Relaxed structures from a DFT study of the aqueous oxidation of the Si-H bond of Si(OSiH3)2(SiH3)-H (a cluster model of silicon's native oxide) by H2O2; 3 further explicit waters, multistep oxidation

They can include metastable forms and fragments. Learned potentials proposed many of the starting structures.

The reactants' complex (18 H, 7 O and 4 Si atoms, singlet), relaxed in B3LYP-D4 in a continuum of water:
29
pbc="F F F"
Si -1.488 -1.909 1.123
O 0.021 -1.237 0.904
Si 0.854 0.105 1.411
Si 0.763 0.252 3.755
O 0.187 1.438 0.737
Si -1.051 2.526 0.676
H 2.22 -0.037 0.865
O -1.695 -0.385 -1.935
O -1.231 -1.353 -2.901
O -0.14 1.708 -2.586
O 2.243 0.405 -2.293
O 1.077 -2.005 -1.586
H -1.715 -2.872 0.028
H -2.516 -0.844 1.127
H -1.501 -2.61 2.43
H -0.656 0.246 4.199
H 1.461 -0.907 4.372
H 1.407 1.508 4.219
H -0.556 3.76 0.029
H -1.494 2.829 2.06
H -2.186 1.962 -0.088
H 0.8 -1.905 -0.652
H -1.168 0.428 -2.178
H -0.217 1.933 -3.525
H 0.759 1.302 -2.492
H 2.783 0.718 -1.551
H 1.93 -0.489 -2.022
H -0.402 -1.694 -2.479
H 1.51 -2.871 -1.648

The products' complex (18 H, 7 O and 4 Si atoms, singlet), relaxed in B3LYP-D4 in a continuum of water:
29
pbc="F F F"
Si 1.426 -2.152 -1.788
O 0.182 -1.075 -1.871
Si -0.627 0.2 -1.248
Si -1.642 1.375 -2.992
O 0.399 1.178 -0.437
Si 1.851 1.912 -0.197
H -2.008 0.187 0.581
O -1.719 -0.403 -0.182
O 0.148 1.142 2.992
O -0.872 -2.593 1.276
O -2.331 1.087 1.9
O 1.287 -1.233 2.266
H 2.431 -1.68 -0.804
H 2.045 -2.258 -3.129
H 0.903 -3.475 -1.372
H -2.433 2.513 -2.45
H -2.555 0.49 -3.763
H -0.612 1.916 -3.918
H 2.715 1.046 0.639
H 1.618 3.204 0.487
H 2.514 2.149 -1.503
H -0.709 -3.351 0.694
H 0.163 1.161 3.96
H -1.242 -1.891 0.692
H 0.563 -1.779 1.869
H -2.57 1.995 1.657
H -1.443 1.157 2.342
H 0.583 0.285 2.742
H 1.934 -1.111 1.555

An intermediate (18 H, 7 O and 4 Si atoms, singlet), relaxed in B3LYP-D4 in a continuum of water:
29
pbc="F F F"
Si -0.827 2.159 -1.52
O -0.527 0.892 -0.486
Si 0.169 -0.617 -0.885
Si 2.26 -1.257 0.001
O 0.971 0.029 -2.303
Si 1.176 -0.296 -3.885
H -0.755 -1.505 -1.638
O -0.572 -1.3 0.72
O -2.01 -1.067 0.809
O 0.236 1.891 2.02
O 0.049 -0.474 2.998
O -2.445 -0.835 3.621
H 0.407 2.912 -1.841
H -1.759 3.057 -0.795
H -1.474 1.692 -2.768
H 3.113 -0.042 0.141
H 2.272 -1.954 1.316
H 2.941 -2.152 -0.978
H 2.441 -1.044 -4.117
H 1.242 0.977 -4.649
H 0.053 -1.113 -4.42
H -0.128 -0.888 2.041
H -2.069 -0.116 0.581
H -2.662 -1.651 4.1
H 1.142 2.228 1.935
H 0.175 0.516 2.771
H -0.855 -0.568 3.445
H -2.552 -1.053 2.67
H -0.012 1.579 1.119
